Relaxed structures: Fm-3m BaF2(111) on F-43m AlP(110)

5 cells of BaF2(111) on 4 of AlP(110), with [1-21] along [1-10]; the film is strained by +2.5% and +0.4% in the plane and −1.1% along its normal. The learned potential PET-MAD placed the film on the substrate, for up to three pairs of terminations. DFT then relaxed up to 6 Å on each side of the interface, with the rest of the substrate held and the rest of the film rigid, and the same atoms of each slab alone.

The interface (40 Al, 30 Ba, 60 F and 40 P atoms), relaxed in r2SCAN+rVV10:
170
Lattice="-7.7267 0 0 -3.8633 -10.9272 0 0 0 51.84" pbc="T T F"
P -7.732 -9.705 6.515
P -3.868 -9.705 6.515
P -7.732 -4.241 6.515
P -3.868 -4.241 6.515
Al -9.663 -8.601 7.123
Al -5.799 -8.601 7.123
Al -5.799 -3.137 7.123
Al -1.936 -3.137 7.123
Al -7.728 -10.924 8.538
Al -3.864 -10.924 8.538
Al -7.728 -5.461 8.538
Al -3.864 -5.461 8.538
P -9.66 -6.829 8.632
P -5.797 -6.829 8.632
P -5.797 -1.365 8.632
P -1.934 -1.365 8.632
P -7.727 -9.585 10.531
P -3.863 -9.585 10.531
P -7.727 -4.122 10.531
P -3.863 -4.122 10.531
Al -9.657 -8.21 10.57
Al -5.794 -8.21 10.57
Al -5.794 -2.747 10.57
Al -1.93 -2.747 10.57
P -9.658 -6.83 12.477
P -5.795 -6.83 12.477
Al -7.727 -5.464 12.477
Al -3.863 -5.464 12.477
P -5.795 -1.366 12.477
P -1.932 -1.366 12.477
Al -3.863 0 12.477
Al 0 0 12.477
P -7.727 -9.561 14.409
P -3.863 -9.561 14.409
Al -9.658 -8.195 14.409
Al -5.795 -8.195 14.409
P -7.727 -4.098 14.409
P -3.863 -4.098 14.409
Al -5.795 -2.732 14.409
Al -1.932 -2.732 14.409
P -9.658 -6.83 16.341
P -5.795 -6.83 16.341
Al -7.727 -5.464 16.341
Al -3.863 -5.464 16.341
P -5.795 -1.366 16.341
P -1.932 -1.366 16.341
Al -3.863 0 16.341
Al 0 0 16.341
P -7.727 -9.561 18.272
P -3.863 -9.561 18.272
Al -9.658 -8.195 18.272
Al -5.795 -8.195 18.272
P -7.727 -4.098 18.272
P -3.863 -4.098 18.272
Al -5.795 -2.732 18.272
Al -1.932 -2.732 18.272
Al -11.583 -10.924 20.209
P -9.657 -6.854 20.248
P -5.796 -6.833 20.192
Al -7.732 -5.465 20.215
Al -3.856 -5.481 20.18
P -5.803 -1.379 20.2
P -1.93 -1.373 20.234
Al -3.877 -0.007 20.193
P -7.748 -9.546 22.107
Al -5.798 -8.227 22.104
P -3.866 -4.098 22.084
Al -5.789 -2.727 22.149
P -3.859 -9.571 22.162
P -7.72 -4.106 22.171
Al -1.933 -2.742 22.19
Al -9.675 -8.151 22.264
Al -3.967 -5.574 23.889
Al -7.743 -0.192 23.941
Al -3.817 -0.13 23.891
Al -7.664 -5.623 23.974
P -5.792 -7.014 24.081
P -5.76 -1.41 24.081
P -1.946 -1.549 24.226
P -9.696 -6.826 24.29
F -7.642 -10.014 25.339
F -4.176 -4.507 25.305
F -3.835 -10.252 25.502
F -7.458 -4.735 25.579
Ba -9.573 -9.067 26.904
Ba -2.085 -4.522 26.863
Ba -5.943 -2.779 26.863
Ba -2.029 -0.054 27.092
Ba -6.038 -6.932 27.171
F -8.61 -6.623 27.741
F -8.436 -2.426 27.719
F -4.643 -0.67 27.683
F -4.369 -8.839 27.804
F -4.603 -4.805 27.889
F -7.223 -9.018 28.124
F -2.038 -4.621 29.505
F -5.92 -2.545 29.539
F -9.813 -9.084 29.569
F -5.904 -6.804 29.748
F -1.991 -0.365 29.651
Ba -8.485 -6.916 30.429
Ba -4.596 -0.292 30.389
Ba -4.631 -9.041 30.47
Ba -4.581 -4.662 30.515
Ba -8.439 -2.514 30.476
F -7.167 -9.055 31.318
F -3.304 -6.869 31.318
F -7.167 -4.684 31.318
F -3.304 -2.498 31.318
F -7.167 -0.313 31.318
F -4.608 -9.053 33.11
F -8.472 -6.868 33.11
F -4.608 -4.682 33.11
F -8.472 -2.497 33.11
F -4.608 -0.312 33.11
Ba -7.175 -9.054 33.972
Ba -3.312 -6.869 33.972
Ba -7.175 -4.683 33.972
Ba -3.312 -2.498 33.972
Ba -7.175 -0.312 33.972
F -9.743 -9.055 34.833
F -5.879 -6.869 34.833
F -2.016 -4.684 34.833
F -5.879 -2.498 34.833
F -2.016 -0.313 34.833
F -7.184 -9.053 36.625
F -3.321 -6.868 36.625
F -7.184 -4.682 36.625
F -3.321 -2.497 36.625
F -7.184 -0.312 36.625
Ba -9.751 -9.054 37.487
Ba -5.887 -6.869 37.487
Ba -2.024 -4.683 37.487
Ba -5.887 -2.498 37.487
Ba -2.024 -0.312 37.487
F -4.592 -9.055 38.349
F -8.455 -6.869 38.349
F -4.592 -4.684 38.349
F -8.455 -2.498 38.349
F -4.592 -0.313 38.349
F -9.759 -9.053 40.14
F -5.896 -6.868 40.14
F -2.033 -4.682 40.14
F -5.896 -2.497 40.14
F -2.033 -0.312 40.14
Ba -4.603 -9.054 41.013
Ba -8.466 -6.869 41.013
Ba -4.603 -4.683 41.013
Ba -8.466 -2.498 41.013
Ba -4.603 -0.312 41.013
F -7.163 -9.052 41.893
F -3.299 -6.867 41.893
F -7.163 -4.681 41.893
F -3.299 -2.496 41.893
F -7.163 -0.31 41.893
F -4.604 -9.055 43.644
F -8.468 -6.87 43.644
F -4.604 -4.684 43.644
F -8.468 -2.499 43.644
F -4.604 -0.313 43.644
Ba -7.172 -9.057 44.52
Ba -3.309 -6.871 44.52
Ba -7.172 -4.686 44.52
Ba -3.309 -2.501 44.52
Ba -7.172 -0.315 44.52
F -9.743 -9.053 45.301
F -5.88 -6.867 45.301
F -2.016 -4.682 45.301
F -5.88 -2.497 45.301
F -2.016 -0.311 45.301

The strained slab of Fm-3m BaF2(111) alone (30 Ba and 60 F atoms), relaxed in r2SCAN+rVV10:
90
Lattice="-7.7267 0 0 -3.8633 -10.9272 0 0 0 33.6" pbc="T T F"
F -7.186 -9.089 7.229
F -3.323 -6.902 7.23
F -7.187 -4.718 7.231
F -3.323 -2.533 7.228
F -7.187 -0.346 7.228
Ba -9.766 -9.088 8.012
Ba -5.902 -6.903 8.011
Ba -2.037 -4.717 8.012
Ba -5.9 -2.532 8.011
Ba -2.037 -0.348 8.011
F -4.599 -9.088 8.886
F -8.464 -6.903 8.886
F -4.603 -4.717 8.886
F -8.464 -2.532 8.887
F -4.604 -0.349 8.885
F -9.77 -9.084 10.636
F -5.906 -6.899 10.636
F -2.042 -4.714 10.636
F -5.905 -2.529 10.637
F -2.043 -0.343 10.636
Ba -4.61 -9.085 11.517
Ba -8.474 -6.899 11.518
Ba -4.611 -4.715 11.518
Ba -8.474 -2.529 11.519
Ba -4.609 -0.344 11.517
F -7.172 -9.084 12.389
F -3.309 -6.899 12.389
F -7.172 -4.713 12.389
F -3.309 -2.528 12.389
F -7.172 -0.343 12.389
F -4.613 -9.083 14.181
F -8.477 -6.898 14.181
F -4.613 -4.712 14.181
F -8.477 -2.527 14.181
F -4.613 -0.341 14.181
Ba -7.18 -9.084 15.043
Ba -3.317 -6.898 15.043
Ba -7.18 -4.713 15.043
Ba -3.317 -2.527 15.043
Ba -7.18 -0.342 15.043
F -9.748 -9.084 15.905
F -5.884 -6.899 15.905
F -2.021 -4.713 15.905
F -5.884 -2.528 15.905
F -2.021 -0.343 15.905
F -7.189 -9.083 17.696
F -3.325 -6.898 17.696
F -7.189 -4.712 17.696
F -3.325 -2.527 17.696
F -7.189 -0.341 17.696
Ba -9.756 -9.084 18.558
Ba -5.892 -6.898 18.558
Ba -2.029 -4.713 18.558
Ba -5.892 -2.527 18.558
Ba -2.029 -0.342 18.558
F -4.597 -9.084 19.42
F -8.46 -6.899 19.42
F -4.597 -4.713 19.42
F -8.46 -2.528 19.42
F -4.597 -0.343 19.42
F -9.764 -9.083 21.212
F -5.901 -6.898 21.212
F -2.038 -4.712 21.212
F -5.901 -2.527 21.212
F -2.038 -0.341 21.212
Ba -4.608 -9.084 22.084
Ba -8.471 -6.898 22.084
Ba -4.608 -4.713 22.084
Ba -8.471 -2.527 22.084
Ba -4.608 -0.342 22.084
F -7.168 -9.082 22.964
F -3.304 -6.896 22.964
F -7.168 -4.711 22.964
F -3.304 -2.526 22.964
F -7.168 -0.34 22.964
F -4.609 -9.085 24.715
F -8.473 -6.899 24.715
F -4.609 -4.714 24.715
F -8.473 -2.528 24.715
F -4.609 -0.343 24.715
Ba -7.177 -9.086 25.591
Ba -3.314 -6.901 25.591
Ba -7.177 -4.716 25.591
Ba -3.314 -2.53 25.591
Ba -7.177 -0.345 25.591
F -9.748 -9.082 26.372
F -5.885 -6.897 26.372
F -2.021 -4.712 26.372
F -5.885 -2.526 26.372
F -2.021 -0.341 26.372
